Relaxed structures from a DFT study of gaseous SiPhF2; name: difluoro(phenyl)silicon

They can include metastable forms and fragments. An ion may have rearranged or come apart. Learned potentials proposed many of the starting structures.

The neutral form of SiPhF2 (6 C, 2 F, 5 H and 1 Si atoms, doublet), relaxed in ωB97X-D3(BJ):
14
pbc="F F F"
Si -2.557 -0.051 0.757
C 0.221 -0.494 1.095
C 1.552 -0.538 0.679
C 1.886 -0.165 -0.626
C 0.893 0.256 -1.513
C -0.438 0.299 -1.098
C -0.784 -0.069 0.212
H -0.036 -0.781 2.119
H 2.331 -0.863 1.373
H 2.93 -0.202 -0.953
H 1.158 0.552 -2.532
H -1.213 0.635 -1.795
F -3.329 1.108 -0.036
F -2.613 0.314 2.317

The cation of SiPhF2 (6 C, 2 F, 5 H and 1 Si atoms, charge +1, singlet), relaxed in ωB97X-D3(BJ):
14
pbc="F F F"
Si 2.288 -0.772 -0.758
C -0.192 0.339 -1.176
C -1.443 0.761 -0.747
C -1.805 0.61 0.598
C -0.93 0.039 1.532
C 0.327 -0.39 1.127
C 0.695 -0.238 -0.233
H 0.097 0.453 -2.224
H -2.14 1.211 -1.457
H -2.793 0.946 0.927
H -1.233 -0.069 2.576
H 1.015 -0.835 1.851
F 3.322 -1.411 0.195
F 2.79 -0.644 -2.213

The anion of SiPhF2 (6 C, 2 F, 5 H and 1 Si atoms, charge -1, singlet), relaxed in ωB97X-D3(BJ):
14
pbc="F F F"
Si -2.802 0.262 -0.149
C -0.064 0.429 0.987
C 1.321 0.237 0.998
C 1.95 -0.394 -0.083
C 1.179 -0.83 -1.163
C -0.208 -0.633 -1.154
C -0.861 0.003 -0.089
H -0.551 0.92 1.837
H 1.918 0.58 1.851
H 3.035 -0.546 -0.079
H 1.661 -1.331 -2.012
H -0.809 -0.991 -2.001
F -2.754 1.916 -0.461
F -3.015 0.377 1.519

The neutral form of SiPhF (6 C, 1 F, 5 H and 1 Si atoms, singlet), relaxed in ωB97X-D3(BJ):
13
pbc="F F F"
Si 0.606 2.847 -0.457
C 0.182 0.407 1.078
C -0.115 -0.95 1.184
C -0.38 -1.697 0.03
C -0.347 -1.092 -1.228
C -0.046 0.268 -1.327
C 0.221 1.036 -0.18
H 0.388 0.995 1.978
H -0.142 -1.434 2.165
H -0.615 -2.763 0.115
H -0.555 -1.68 -2.126
H -0.019 0.744 -2.315
F 0.822 3.318 1.085

The cation of SiPhF (6 C, 1 F, 5 H and 1 Si atoms, charge +1, doublet), relaxed in ωB97X-D3(BJ):
13
pbc="F F F"
Si 1.334 0.001 -2.494
C 0.252 -1.334 -0.302
C -0.402 -1.365 0.923
C -0.805 -0.166 1.526
C -0.565 1.076 0.92
C 0.086 1.135 -0.306
C 0.491 -0.08 -0.908
H 0.571 -2.264 -0.78
H -0.6 -2.321 1.414
H -1.318 -0.198 2.491
H -0.888 1.998 1.409
H 0.277 2.099 -0.785
F 1.566 1.418 -3.107

The anion of SiPhF (6 C, 1 F, 5 H and 1 Si atoms, charge -1, doublet), relaxed in ωB97X-D3(BJ):
13
pbc="F F F"
Si 0.607 2.892 -0.457
C 0.177 0.417 1.053
C -0.116 -0.942 1.174
C -0.381 -1.723 0.04
C -0.344 -1.107 -1.223
C -0.053 0.249 -1.338
C 0.219 1.066 -0.209
H 0.381 1.009 1.951
H -0.139 -1.405 2.169
H -0.611 -2.79 0.136
H -0.547 -1.7 -2.124
H -0.031 0.708 -2.336
F 0.839 3.325 1.164
